Relaxed crystal structures

K3FeF6 (I4/m), relaxed in r2SCAN+U:
{"group": "I4/m", "cell": {"a": 6.072, "c": 8.92}, "sites": [["Fe", "2a", 0, 0, 0], ["K", "2b", 0, 0, 0.5], ["K", "4d", 0, 0.5, 0.25], ["F", "4e", 0, 0, 0.2186], ["F", "8h", 0.2873, 0.1397, 0]]}

K2LiFeF6 (P4/mmm), relaxed in r2SCAN+U:
{"group": "P4/mmm", "cell": {"a": 5.699, "c": 4.005}, "sites": [["Fe", "1a", 0, 0, 0], ["Li", "1c", 0.5, 0.5, 0], ["K", "2e", 0, 0.5, 0.5], ["F", "1b", 0, 0, 0.5], ["F", "1d", 0.5, 0.5, 0.5], ["F", "4j", 0.2362, 0.2362, 0]]}

KLi2FeF6 (I4mm), relaxed in r2SCAN+U:
{"group": "I4mm", "cell": {"a": 3.867, "c": 17.581}, "sites": [["Fe", "2a", 0, 0, 0], ["F", "4b", 0, 0.5, 0.0098], ["F", "2a", 0, 0, 0.1117], ["F", "2a", 0, 0, 0.8958], ["K", "2a", 0, 0, 0.6341], ["Li", "2a", 0, 0, 0.2407], ["Li", "2a", 0, 0, 0.7918], ["F", "4b", 0, 0.5, 0.2492]]}

K3FeBrF5 (P4/m), relaxed in r2SCAN+U:
{"group": "P4/m", "cell": {"a": 6.182, "c": 5.125}, "sites": [["Fe", "1a", 0, 0, 0], ["K", "1c", 0.5, 0.5, 0], ["K", "2f", 0, 0.5, 0.5], ["Br", "1b", 0, 0, 0.5], ["F", "1d", 0.5, 0.5, 0.5], ["F", "4j", 0.2843, 0.1174, 0]]}

K3FeIF5 (P4/m), relaxed in r2SCAN+U:
{"group": "P4/m", "cell": {"a": 6.36, "c": 5.426}, "sites": [["Fe", "1a", 0, 0, 0], ["K", "1c", 0.5, 0.5, 0], ["K", "2f", 0, 0.5, 0.5], ["I", "1b", 0, 0, 0.5], ["F", "1d", 0.5, 0.5, 0.5], ["F", "4j", 0.2736, 0.1236, 0]]}

Cs2KFeF6 (P4/mmm), relaxed in r2SCAN+U:
{"group": "P4/mmm", "cell": {"a": 6.401, "c": 4.593}, "sites": [["Fe", "1a", 0, 0, 0], ["K", "1c", 0.5, 0.5, 0], ["Cs", "2e", 0, 0.5, 0.5], ["F", "1b", 0, 0, 0.5], ["F", "1d", 0.5, 0.5, 0.5], ["F", "4j", 0.2085, 0.2085, 0]]}

KNa2FeF6 (C2/m), relaxed in r2SCAN+U:
{"group": "C2/m", "cell": {"a": 17.215, "b": 3.204, "c": 8.808, "beta": 137.54}, "sites": [["Fe", "2a", 0, 0, 0], ["K", "2c", 0, 0, 0.5], ["Na", "4i", 0.3011, 0, -0.0643], ["F", "4i", 0.9463, 0, 0.1227], ["F", "4i", 0.6029, 0, 0.1842], ["F", "4i", 0.327, 0, 0.2273]]}

Rb2KFeF6 (I4/m), relaxed in r2SCAN+U:
{"group": "I4/m", "cell": {"a": 6.226, "c": 8.966}, "sites": [["Fe", "2a", 0, 0, 0], ["K", "2b", 0, 0, 0.5], ["Rb", "4d", 0, 0.5, 0.25], ["F", "4e", 0, 0, 0.2174], ["F", "8h", 0.2604, 0.1719, 0]]}
